Relaxed structures from a DFT study of randomly placed Al atoms on Hf sites in Al3Hf (I4/mmm); D022 structure, 6.2 per 100 lattice sites, or 25% of the Hf sites

They can include metastable forms, forms that only their symmetry keeps from distorting, and reference structures, such as a clean host or a free molecule. Many lattices were held, and may come from another functional. Learned potentials proposed many of the starting structures, and made any amorphous part.

A periodic cell (156 Al and 36 Hf atoms), relaxed in PBEsol with the lattice free:
192
Lattice="-7.9645 7.9222 -8.5854 4.0001 11.8664 8.5542 11.9005 3.9732 -8.5331" pbc="T T T"
Hf -1.909 9.898 -12.855
Hf 1.945 9.907 -12.895
Al 5.889 9.929 -12.873
Al 0.003 11.911 -12.846
Al 3.918 11.884 -12.839
Hf 1.956 13.89 -12.793
Hf 5.854 13.894 -12.825
Al 1.966 7.925 -10.702
Al 5.909 7.875 -10.723
Al -3.863 9.899 -10.726
Al 0.021 9.904 -10.66
Al 3.886 9.896 -10.713
Al 7.917 9.89 -10.742
Al -1.933 11.88 -10.672
Al 1.938 11.89 -10.664
Al 5.897 11.889 -10.72
Al 3.913 13.829 -10.655
Al 7.873 13.832 -10.745
Al 5.954 15.849 -10.695
Al -0.022 13.842 -10.614
Al 1.884 15.833 -10.614
Hf 7.978 15.824 -8.657
Hf 7.992 19.869 -8.687
Al 5.938 5.947 -8.551
Al 9.897 5.961 -8.567
Hf -4.001 7.947 -8.589
Hf 7.892 7.933 -8.579
Al 5.932 9.89 -8.59
Al 9.893 9.872 -8.578
Hf -3.989 11.838 -8.568
Hf 7.912 11.843 -8.619
Al 5.927 13.867 -8.573
Al 3.98 15.896 -8.563
Al 5.991 17.846 -8.613
Al 1.979 5.97 -8.507
Hf 0.015 7.936 -8.467
Hf 3.962 7.918 -8.539
Al -1.98 9.891 -8.523
Al 1.981 9.9 -8.521
Hf 3.963 11.834 -8.545
Al -2.029 13.853 -8.493
Al 2.02 13.873 -8.472
Hf -0.001 11.879 -8.425
Hf -0.038 15.807 -8.405
Al -3.989 5.942 -6.464
Al -6.017 7.959 -6.454
Al 7.951 13.809 -6.463
Al 6.053 15.831 -6.488
Al 9.878 15.828 -6.469
Al 4.018 17.822 -6.505
Al 7.968 17.828 -6.516
Al 6.037 19.814 -6.506
Al 9.906 19.787 -6.482
Al 7.903 21.811 -6.486
Al 5.985 3.994 -6.39
Al 9.929 4.006 -6.434
Al -0.062 5.942 -6.381
Al 7.934 5.968 -6.404
Al 11.868 5.962 -6.42
Al -2.024 7.917 -6.403
Al 5.966 7.94 -6.381
Al 9.905 7.93 -6.41
Al -4.074 9.906 -6.414
Al 4.003 9.891 -6.356
Al 7.937 9.885 -6.4
Al 11.853 9.882 -6.422
Al 5.971 11.847 -6.413
Al 9.901 11.837 -6.418
Al -2.016 11.861 -6.37
Al 4.023 13.821 -6.426
Al -2.034 15.827 -6.382
Al 2.004 15.855 -6.407
Al 0.041 17.857 -6.364
Al 4.04 5.959 -6.344
Al 2.014 7.955 -6.342
Al 0.041 9.901 -6.318
Al 2.019 11.813 -6.347
Al 0.042 13.815 -6.312
Al 3.993 15.804 -4.355
Hf 5.954 17.821 -4.37
Hf 9.928 17.806 -4.352
Al -0.055 3.929 -4.328
Hf -2.032 5.904 -4.326
Al 1.973 5.879 -4.251
Al -4.015 7.932 -4.335
Al 0.001 7.894 -4.255
Al -2.021 9.882 -4.288
Hf 13.795 9.897 -4.25
Al -4 11.902 -4.323
Al 7.926 11.863 -4.264
Al -1.94 13.845 -4.287
Hf 5.995 13.878 -4.313
Hf 9.889 13.854 -4.278
Al 11.903 15.802 -4.329
Al 0.038 15.9 -4.289
Al 7.946 15.856 -4.297
Hf 2.125 17.853 -4.349
Al 0.058 19.79 -4.266
Al 4.033 19.81 -4.329
Al 7.956 19.803 -4.307
Al 11.851 19.829 -4.307
Al 4.027 3.95 -4.214
Hf 6 5.965 -4.199
Al 3.962 7.87 -4.198
Al 7.95 7.933 -4.228
Al 11.866 7.924 -4.218
Hf 2.049 9.892 -4.161
Hf 5.954 9.867 -4.199
Hf 9.928 9.902 -4.177
Al 0.024 11.84 -4.163
Al 3.991 11.905 -4.234
Al 11.905 11.931 -4.23
Al 1.989 13.847 -4.242
Al -1.963 15.863 -2.272
Al -0.081 1.988 -2.228
Al -2.049 3.937 -2.198
Al 2.001 3.942 -2.17
Al -0.062 5.892 -2.202
Al -2.023 7.879 -2.198
Al -1.969 11.862 -2.198
Al 13.906 11.89 -2.161
Al -4.007 13.87 -2.245
Al 0.073 13.876 -2.171
Al 2.08 15.897 -2.177
Al 5.975 15.864 -2.153
Al 13.859 15.882 -2.194
Al 7.929 17.82 -2.159
Al 11.885 17.818 -2.172
Al 0.113 17.864 -2.222
Al 4.044 5.903 -2.084
Al 1.996 7.89 -2.111
Al 0.04 9.867 -2.117
Al 11.881 9.922 -2.066
Al 2.048 11.862 -2.072
Al 5.982 11.89 -2.103
Al 9.835 11.895 -2.082
Al 4.059 13.883 -2.129
Al 7.92 13.9 -2.112
Al 11.867 13.894 -2.15
Al 9.903 15.863 -2.141
Al 4.034 17.835 -2.141
Al 2.086 19.791 -2.147
Al 6.015 7.911 -2.036
Al 4.027 9.925 -2.044
Al 7.909 9.912 -2.029
Hf -0.007 3.936 -0.086
Hf -0.039 7.867 -0.053
Al -1.985 9.856 -0.056
Al -1.947 13.847 -0.119
Al 13.877 13.846 -0.064
Al 1.98 13.868 -0.055
Hf -0.019 15.893 -0.136
Al -1.968 17.853 -0.055
Al 1.968 1.98 -0.027
Al 1.987 5.926 -0.045
Al 3.957 7.883 0.028
Al 1.987 9.887 0.048
Al -0.011 11.838 -0.016
Al 11.904 11.853 -0.014
Al 5.981 13.893 0.039
Al 9.945 13.864 -0.001
Hf 4.032 15.85 0.019
Hf 11.93 15.866 -0.035
Al 2.023 17.831 -0.022
Al 5.944 9.875 0.103
Al 9.896 9.908 0.056
Hf 4.025 11.919 0.087
Hf 7.894 11.915 0.1
Hf 7.932 15.866 0.074
Al -0.018 13.896 2.028
Al 1.908 3.951 2.127
Al 3.891 5.888 2.147
Al 1.918 7.852 2.108
Al -0.052 9.846 2.102
Al 3.915 9.871 2.142
Al 1.948 11.894 2.097
Al 9.952 11.895 2.132
Al 3.895 13.889 2.143
Al 11.972 13.909 2.098
Al 1.958 15.842 2.081
Al 5.971 11.917 2.221
Al 8.051 13.897 2.203
Al 5.979 15.843 2.193
Al 3.965 7.877 4.192
Al 2.022 9.907 4.22
Al 3.951 11.925 4.194
Hf 1.895 13.855 4.195
Al 5.945 9.942 4.267
Al 6.002 13.873 4.289
Al 3.959 9.918 6.301
Al 6.02 11.908 6.362
Hf 4.001 11.861 8.444

A periodic cell (156 Al and 36 Hf atoms), relaxed in PBEsol with the lattice free:
192
Lattice="13.8934 -1.9932 -4.3302 -1.9557 5.9143 -12.871 5.9314 13.8511 4.3036" pbc="T T T"
Al 9.937 3.87 -15.029
Al 7.915 5.878 -15.022
Al 11.954 5.869 -15.009
Al 9.945 7.889 -14.964
Al 13.838 7.871 -15.031
Al 7.941 3.936 -12.892
Al 11.934 3.913 -12.916
Al 9.939 5.823 -12.892
Hf 2.034 5.88 -12.916
Hf 5.938 5.939 -12.891
Al 3.929 7.942 -12.906
Hf 5.978 9.86 -12.867
Hf 13.878 9.874 -12.896
Al 7.96 11.842 -12.873
Hf 13.896 13.796 -12.911
Al 15.863 15.788 -12.912
Hf 17.843 17.751 -12.866
Al 11.901 7.844 -12.827
Al 7.978 7.866 -12.83
Hf 9.953 9.87 -12.771
Al 11.905 11.855 -12.849
Al 11.953 1.947 -10.77
Al 9.94 3.89 -10.751
Al 11.954 5.879 -10.75
Al 13.975 7.879 -10.752
Al 15.875 9.88 -10.77
Al 4.017 13.851 -10.784
Al 15.873 13.854 -10.772
Al 11.915 17.754 -10.754
Al 2.02 3.947 -10.727
Al 5.94 3.931 -10.72
Al 0.029 5.891 -10.731
Al 3.998 5.909 -10.718
Al 7.924 5.875 -10.738
Al 1.992 7.861 -10.736
Al 5.924 7.893 -10.706
Al 9.934 7.891 -10.703
Al 4.011 9.877 -10.721
Al 7.926 9.902 -10.663
Al 11.931 9.888 -10.689
Al 1.971 11.855 -10.743
Al 5.991 11.865 -10.727
Al 9.876 11.866 -10.684
Al 13.969 11.871 -10.749
Al 7.943 13.857 -10.732
Al 11.915 13.86 -10.727
Al 9.931 15.806 -10.749
Al 13.888 15.791 -10.734
Hf 11.93 3.893 -8.653
Al 9.982 5.917 -8.674
Al 9.925 1.931 -8.594
Al 13.902 1.949 -8.602
Hf 0.032 3.935 -8.584
Hf 7.943 3.95 -8.564
Al 2.003 5.899 -8.576
Al 13.883 5.928 -8.621
Hf 0.042 7.9 -8.566
Al 7.997 7.862 -8.603
Al 11.932 7.938 -8.633
Al 2.026 9.915 -8.623
Al 13.926 9.87 -8.606
Al 11.93 11.842 -8.591
Al 4.058 11.881 -8.592
Hf 15.925 11.864 -8.635
Al 2.014 13.805 -8.644
Al 9.941 13.826 -8.567
Al 13.88 13.796 -8.566
Al 5.967 13.877 -8.587
Al 17.858 13.863 -8.617
Hf 3.961 15.824 -8.64
Hf 7.958 15.842 -8.605
Hf 11.917 15.803 -8.559
Hf 15.851 15.781 -8.576
Al 5.953 17.79 -8.597
Al 9.944 17.775 -8.6
Al 6.012 1.948 -8.528
Hf 4.016 3.947 -8.495
Al 5.989 5.956 -8.539
Hf 3.957 7.886 -8.54
Al 5.99 9.854 -8.503
Al 9.906 9.892 -8.526
Hf 7.922 11.899 -8.517
Al 11.923 1.946 -6.47
Al 9.987 3.92 -6.473
Al 11.913 5.884 -6.54
Al 9.923 7.901 -6.499
Al 13.933 7.916 -6.517
Al 11.897 9.92 -6.488
Al 15.913 9.884 -6.498
Al 13.945 11.839 -6.492
Al 15.931 13.834 -6.458
Al 3.962 13.913 -6.468
Al 5.961 15.842 -6.466
Al 13.878 -0.053 -6.447
Al 3.933 1.99 -6.384
Al 7.997 1.972 -6.431
Al 1.99 3.941 -6.382
Al 5.965 3.949 -6.376
Al 13.866 3.921 -6.44
Al 0.042 5.898 -6.42
Al 3.903 5.915 -6.363
Al 8.015 5.872 -6.444
Al 15.818 5.917 -6.442
Al 1.993 7.878 -6.396
Al 5.971 7.867 -6.417
Al 3.96 9.851 -6.428
Al 7.941 9.89 -6.436
Al 5.966 11.917 -6.417
Al 9.888 11.917 -6.422
Al 7.942 13.916 -6.428
Al 11.894 13.871 -6.426
Al 9.925 15.848 -6.422
Al 13.879 15.848 -6.429
Al 3.973 17.77 -6.422
Al 7.919 0.007 -4.369
Hf 10.008 5.921 -4.38
Al 7.957 7.864 -4.361
Al 15.874 7.882 -4.355
Al 11.858 7.977 -4.385
Hf 13.89 9.87 -4.396
Al 11.872 11.848 -4.353
Al 15.885 11.847 -4.352
Al 11.909 -0.061 -4.277
Hf 9.979 1.915 -4.296
Hf 13.819 1.911 -4.259
Al 5.952 2 -4.272
Al 7.987 3.941 -4.319
Al 11.909 3.926 -4.299
Al 15.784 3.948 -4.271
Al 5.994 5.882 -4.279
Hf 13.8 5.965 -4.35
Hf 2.036 9.876 -4.295
Al 5.98 9.861 -4.317
Al 9.84 9.924 -4.319
Al 4.027 11.849 -4.328
Al 7.903 11.91 -4.34
Al 13.913 13.792 -4.313
Hf 17.876 13.818 -4.314
Hf 5.923 13.915 -4.322
Hf 9.929 13.901 -4.282
Al 7.942 15.844 -4.268
Hf 1.975 1.974 -4.241
Hf 1.979 5.921 -4.19
Al 4.022 7.878 -4.22
Al 3.969 3.953 -4.134
Al 5.967 -0.052 -2.204
Al 7.996 1.971 -2.174
Al 9.949 3.95 -2.151
Al 13.838 3.943 -2.152
Al 8.019 5.907 -2.208
Al 11.912 5.919 -2.153
Al 15.78 5.937 -2.207
Al 5.968 7.843 -2.179
Al 9.94 7.852 -2.212
Al 13.857 7.92 -2.205
Al 17.829 7.923 -2.225
Al 3.957 9.883 -2.16
Al 7.924 9.861 -2.238
Al 11.922 9.882 -2.22
Al 15.863 9.872 -2.221
Al 13.894 11.823 -2.215
Al 17.858 11.822 -2.185
Al 5.947 11.921 -2.208
Al 9.914 11.909 -2.205
Al 11.889 13.834 -2.166
Al 15.926 13.809 -2.178
Al 3.979 13.851 -2.154
Al 7.924 13.86 -2.16
Al 3.924 1.955 -2.126
Al 1.9 3.934 -2.074
Al 5.965 3.965 -2.13
Al 3.93 5.913 -2.061
Al 5.95 15.826 -2.127
Hf 7.932 7.91 -0.091
Al 5.899 9.845 -0.079
Al 9.91 9.878 -0.074
Hf 7.913 11.831 -0.09
Hf 11.903 11.827 -0.096
Al 1.978 1.957 0.008
Al 3.856 3.981 0.043
Al 5.912 5.92 -0.021
Al 3.893 7.888 0.014
Hf 11.891 7.915 -0.025
Al 13.891 9.874 -0.043
Hf 3.985 11.874 -0.046
Hf 15.852 11.872 -0.033
Al 5.959 13.837 0.006
Al 9.918 13.854 -0.006
Al 7.927 9.905 2.103
Al 5.942 11.859 2.115
Al 9.9 11.864 2.088
Al 7.9 13.816 2.147

A periodic cell (156 Al and 36 Hf atoms), relaxed in PBEsol with the lattice free:
192
Lattice="-1.9869 -13.8862 -4.238 13.8618 -1.9699 -4.2604 5.9551 -5.9992 12.8654" pbc="T T T"
Al 9.855 -15.852 -6.356
Al 11.878 -13.81 -6.429
Al 9.909 -11.901 -6.384
Al 11.879 -9.911 -6.415
Al 7.951 -13.851 -6.321
Al 11.863 -15.872 -4.252
Hf 13.812 -13.911 -4.311
Al 7.887 -7.951 -4.315
Al 11.846 -7.943 -4.264
Hf 9.871 -5.938 -4.27
Al 7.918 -15.897 -4.177
Al 1.922 -13.966 -4.215
Hf 9.92 -13.89 -4.194
Al 3.904 -11.949 -4.159
Al 7.957 -11.879 -4.152
Al 11.893 -11.891 -4.236
Al 5.926 -9.982 -4.212
Hf 9.907 -9.922 -4.247
Hf 13.862 -9.888 -4.224
Hf 13.808 -6.019 -4.236
Al 11.888 -3.967 -4.241
Hf 6.031 -13.84 -4.097
Al -0.05 -13.882 -2.181
Al 1.932 -11.878 -2.16
Al -0.007 -9.891 -2.155
Al 3.915 -9.862 -2.153
Al 13.82 -4.013 -2.16
Al 11.884 -17.858 -2.081
Al 13.845 -15.887 -2.111
Al 3.991 -13.886 -2.052
Al 11.896 -13.921 -2.061
Al 9.964 -11.927 -2.05
Al 13.83 -11.928 -2.105
Al 7.967 -9.873 -2.108
Al 11.883 -9.933 -2.072
Al 13.812 -7.954 -2.089
Al 1.931 -7.917 -2.143
Al 5.928 -7.896 -2.136
Al 9.935 -7.931 -2.114
Al 3.935 -6.012 -2.134
Al 7.932 -6.007 -2.128
Al 11.858 -5.967 -2.105
Al 5.965 -3.983 -2.07
Al 9.933 -3.969 -2.099
Al 9.94 -15.874 -2.032
Al 5.995 -15.834 -2.029
Al 7.975 -13.941 -1.988
Al 5.966 -11.9 -2.022
Al 7.966 -1.925 -2.033
Hf 3.952 -15.937 0.028
Hf 15.778 -15.843 0.036
Al 2.014 -13.867 -0.006
Al 3.978 -11.859 0.022
Al 1.956 -9.949 -0.007
Al 5.943 -9.909 -0.026
Al 9.916 -9.929 0.019
Al 15.797 -7.982 0.027
Hf 3.928 -7.945 -0.003
Hf 7.931 -7.925 -0.022
Hf 11.877 -7.93 0.041
Al 5.92 -5.954 -0.002
Al 13.871 -5.961 -0.005
Al 9.909 -5.932 0.036
Al 7.912 -4.008 0.035
Hf 11.913 -3.954 0.009
Al 4.036 -3.927 0.019
Al 1.937 -2.055 -0.017
Al 9.938 -17.896 0.099
Al 13.852 -17.871 0.062
Hf 11.892 -15.87 0.149
Al 5.946 -13.894 0.14
Al 13.851 -13.9 0.085
Hf 11.899 -11.956 0.122
Al 7.931 -11.863 0.054
Al 13.859 -9.945 0.064
Al 2.012 -5.925 0.059
Al 6 -1.929 0.073
Hf 7.938 -15.938 0.174
Al 9.876 -13.889 0.154
Al 1.919 -11.932 2.118
Al 5.954 -11.921 2.141
Al 3.963 -9.905 2.126
Al 7.921 -9.859 2.128
Al 5.943 -7.955 2.122
Al 13.839 -7.938 2.148
Al 3.978 -5.993 2.143
Al 7.941 -6.02 2.148
Al 15.843 -5.929 2.117
Al 1.958 -3.979 2.111
Al 5.987 -3.988 2.127
Al 3.982 -2.004 2.098
Al 13.847 -19.865 2.242
Al 15.813 -17.873 2.19
Al 1.936 -15.885 2.156
Al 5.925 -15.922 2.23
Al 3.92 -13.939 2.163
Al 7.934 -13.932 2.234
Al 15.878 -13.897 2.191
Al 9.907 -11.86 2.195
Al 13.869 -11.871 2.216
Al 15.862 -9.962 2.155
Al 11.883 -9.909 2.18
Al 1.949 -8.005 2.162
Al 9.929 -7.932 2.156
Al 11.903 -5.942 2.165
Al 9.967 -3.969 2.19
Al 7.977 -17.917 2.295
Al 11.894 -17.92 2.256
Al 9.949 -15.984 2.309
Al 13.856 -15.942 2.258
Al 11.888 -13.917 2.278
Al 7.908 -11.93 4.236
Hf 5.945 -9.927 4.237
Al 3.913 -4.02 4.23
Hf 1.98 -1.964 4.169
Al 15.857 -19.875 4.343
Al 5.919 -17.808 4.327
Al 3.91 -15.87 4.302
Al 15.827 -15.884 4.34
Al 5.983 -13.994 4.306
Al 9.938 -13.866 4.347
Al 4.012 -11.988 4.259
Al 11.894 -11.884 4.345
Al 15.846 -11.928 4.299
Hf 1.99 -10.001 4.29
Hf 9.883 -9.902 4.293
Hf 13.887 -9.88 4.303
Al 15.848 -7.959 4.285
Al 3.957 -7.941 4.272
Al 7.921 -7.944 4.324
Al 11.873 -7.931 4.331
Hf 13.898 -5.996 4.287
Hf 17.784 -6.004 4.297
Hf 5.979 -5.937 4.275
Hf 9.884 -5.943 4.345
Al 7.937 -3.985 4.32
Al 11.915 -19.898 4.404
Hf 13.862 -17.901 4.399
Al 8.018 -15.927 4.368
Al 11.887 -15.906 4.444
Al 13.869 -13.893 4.355
Hf 9.962 -17.97 4.461
Al 3.907 -17.858 6.448
Al 5.945 -15.915 6.399
Al 3.914 -13.918 6.395
Al 7.971 -13.873 6.401
Al 15.876 -13.918 6.443
Al 5.965 -11.879 6.382
Al 13.879 -11.854 6.434
Al 9.907 -11.812 6.433
Al 3.985 -9.94 6.415
Al 7.921 -9.913 6.44
Al 5.954 -7.972 6.444
Al 4 -5.984 6.405
Al 5.867 -3.992 6.436
Al 7.952 -17.901 6.518
Al 9.948 -15.954 6.506
Al 13.902 -15.946 6.499
Al 11.901 -13.889 6.471
Al 17.814 -11.948 6.454
Al 11.89 -9.897 6.46
Al 15.859 -9.936 6.463
Al 9.902 -7.956 6.505
Al 13.878 -7.956 6.484
Al 17.775 -7.97 6.474
Al 7.919 -6.016 6.497
Al 11.915 -6.009 6.499
Al 9.969 -19.881 6.623
Al 11.923 -17.944 6.575
Al 5.95 -17.913 8.536
Hf 3.985 -15.888 8.525
Hf 7.905 -15.857 8.525
Al 5.945 -13.908 8.542
Al 9.946 -13.931 8.543
Hf 4 -11.956 8.531
Hf 7.931 -11.937 8.553
Hf 11.904 -11.9 8.591
Al 5.938 -9.948 8.595
Al 9.906 -9.949 8.648
Al 13.877 -9.94 8.636
Hf 15.834 -7.983 8.649
Al 19.782 -7.976 8.584
Hf 3.97 -7.937 8.575
Al 5.977 -5.955 8.61
Hf 7.931 -7.982 8.703
Hf 11.892 -7.971 8.727
Al 9.882 -5.958 8.667
Al 5.927 -11.973 10.723
Al 7.887 -5.982 10.749
Al 7.877 -10.009 10.769
Al 5.911 -8.029 10.769
Al 9.914 -7.995 10.823

A periodic cell (144 Al and 48 Hf atoms), relaxed in PBEsol with the lattice free:
192
Lattice="-7.8363 7.8377 -8.8248 3.9219 11.755 8.8201 11.7545 3.9229 -8.8211" pbc="T T T"
Hf 1.961 9.8 -13.234
Hf 5.879 9.801 -13.234
Al 0.002 11.758 -13.234
Al 3.92 11.759 -13.234
Hf 5.879 13.719 -13.234
Al 1.959 7.84 -11.029
Al 5.876 7.841 -11.028
Al -0.001 9.799 -11.029
Al 3.918 9.8 -11.028
Al 7.835 9.801 -11.028
Al 1.959 11.758 -11.029
Al 5.877 11.759 -11.029
Al 3.918 13.719 -11.029
Al 7.836 13.72 -11.028
Al 5.878 15.678 -11.03
Al 1.961 5.88 -8.823
Al 5.879 5.881 -8.822
Al 9.797 5.881 -8.823
Hf -3.917 7.839 -8.824
Hf 0.002 7.839 -8.823
Hf 3.92 7.84 -8.822
Hf 7.838 7.841 -8.822
Al -1.957 9.798 -8.825
Al 1.962 9.798 -8.824
Al 5.88 9.799 -8.822
Al 9.798 9.8 -8.824
Hf 0.002 11.758 -8.824
Hf 3.921 11.759 -8.823
Hf 7.839 11.759 -8.823
Al 1.962 13.717 -8.824
Al 5.881 13.718 -8.824
Hf 3.921 15.678 -8.824
Hf 7.84 15.679 -8.824
Al 5.881 17.637 -8.826
Hf 7.84 19.597 -8.825
Al 5.877 3.921 -6.616
Al 9.794 3.922 -6.615
Al -3.919 5.879 -6.619
Al -0.001 5.88 -6.618
Al 3.918 5.88 -6.617
Al 7.836 5.881 -6.616
Al 11.754 5.882 -6.616
Al -5.878 7.838 -6.619
Al -1.96 7.839 -6.618
Al 1.959 7.839 -6.617
Al 5.877 7.84 -6.616
Al 9.795 7.841 -6.616
Al -3.918 9.797 -6.619
Al 0.001 9.798 -6.618
Al 3.918 9.799 -6.618
Al 7.837 9.799 -6.617
Al 11.755 9.8 -6.617
Al -1.959 11.757 -6.619
Al 1.959 11.758 -6.618
Al 5.878 11.759 -6.617
Al 9.796 11.76 -6.617
Al 0.001 13.717 -6.619
Al 3.919 13.718 -6.619
Al 7.838 13.718 -6.618
Al 1.96 15.677 -6.619
Al 5.878 15.678 -6.619
Al 9.796 15.679 -6.618
Al 3.92 17.637 -6.62
Al 7.838 17.638 -6.62
Al 5.879 19.596 -6.62
Al 9.797 19.598 -6.619
Al 7.839 21.556 -6.62
Hf 5.878 1.961 -4.41
Al -3.917 3.919 -4.413
Al 0.001 3.92 -4.412
Al 3.92 3.92 -4.412
Hf -1.958 5.879 -4.412
Hf 1.961 5.879 -4.411
Hf 5.879 5.88 -4.411
Hf 9.798 5.881 -4.41
Al -3.916 7.837 -4.413
Al 0.002 7.838 -4.413
Al 3.921 7.838 -4.413
Al 7.839 7.839 -4.411
Al 11.757 7.84 -4.411
Hf -1.957 9.797 -4.413
Hf 1.962 9.798 -4.412
Hf 5.88 9.799 -4.411
Hf 9.798 9.799 -4.411
Al -3.915 11.756 -4.414
Al 0.003 11.757 -4.413
Al 3.922 11.757 -4.414
Al 7.84 11.758 -4.414
Al 11.758 11.759 -4.412
Hf -1.956 13.716 -4.414
Hf 1.962 13.717 -4.413
Hf 5.881 13.718 -4.413
Hf 9.799 13.719 -4.412
Al 0.004 15.676 -4.416
Al 3.922 15.676 -4.415
Al 7.84 15.677 -4.415
Al 11.759 15.678 -4.415
Hf 1.963 17.636 -4.414
Hf 5.882 17.637 -4.414
Hf 9.8 17.637 -4.413
Al 3.923 19.595 -4.415
Al 7.841 19.596 -4.415
Al -0.002 1.96 -2.206
Al 3.917 1.961 -2.205
Al -1.96 3.919 -2.207
Al 1.958 3.92 -2.206
Al 5.877 3.92 -2.205
Al -0.001 5.879 -2.206
Al 3.918 5.879 -2.206
Al 7.836 5.88 -2.205
Al -1.959 7.838 -2.207
Al 1.959 7.838 -2.207
Al 5.878 7.838 -2.206
Al 9.796 7.84 -2.206
Al 0 9.798 -2.207
Al 3.919 9.798 -2.206
Al 7.837 9.799 -2.206
Al 11.755 9.8 -2.206
Al -1.958 11.756 -2.208
Al 1.961 11.757 -2.208
Al 5.878 11.758 -2.207
Al 9.796 11.759 -2.207
Al 13.715 11.76 -2.206
Al -3.918 13.716 -2.209
Al 0.001 13.716 -2.208
Al 3.919 13.717 -2.208
Al 7.837 13.718 -2.207
Al 11.756 13.719 -2.207
Al -1.958 15.675 -2.21
Al 1.961 15.676 -2.209
Al 5.879 15.677 -2.208
Al 9.798 15.678 -2.208
Al 13.716 15.678 -2.207
Al 0.002 17.635 -2.209
Al 3.92 17.636 -2.208
Al 7.839 17.636 -2.208
Al 11.757 17.637 -2.207
Al 1.961 19.595 -2.21
Hf 0.001 0 0
Al 1.961 1.959 -0.001
Hf 0.002 3.919 0
Hf 3.92 3.919 0
Al 1.962 5.878 -0.002
Al 5.88 5.878 -0.001
Hf 0.003 7.837 -0.001
Hf 3.921 7.838 -0.001
Hf 7.839 7.839 0
Al -1.956 9.796 -0.003
Al 1.962 9.797 -0.002
Al 5.881 9.797 -0.002
Al 9.799 9.798 -0.002
Hf 0.003 11.756 -0.002
Hf 3.922 11.757 -0.002
Hf 7.84 11.758 -0.001
Hf 11.758 11.758 -0.001
Al -1.955 13.715 -0.005
Al 1.963 13.716 -0.005
Al 5.881 13.717 -0.003
Al 9.8 13.717 -0.003
Al 13.718 13.718 -0.002
Hf 0.004 15.675 -0.003
Hf 3.922 15.676 -0.003
Hf 7.841 15.676 -0.002
Hf 11.759 15.677 -0.001
Al -1.955 17.634 -0.006
Al 1.964 17.635 -0.005
Al 1.959 3.919 2.206
Al 3.919 5.878 2.205
Al 1.959 7.838 2.205
Al 5.878 7.838 2.205
Al 0.001 9.797 2.203
Al 3.919 9.797 2.204
Al 7.838 9.798 2.204
Al 1.96 11.757 2.203
Al 5.878 11.757 2.204
Al 9.797 11.758 2.204
Al 0.002 13.716 2.202
Al 3.92 13.717 2.203
Al 7.838 13.717 2.204
Al 11.757 13.717 2.204
Al 1.961 15.675 2.203
Al 5.879 15.676 2.203
Hf 1.962 5.877 4.41
Al 3.922 7.837 4.409
Hf 1.963 9.796 4.409
Hf 5.881 9.797 4.41
Al 3.922 11.756 4.408
Al 7.841 11.757 4.408
Hf 1.963 13.715 4.409
Hf 5.882 13.716 4.409
Al 3.92 9.797 6.615
Al 5.879 11.756 6.614
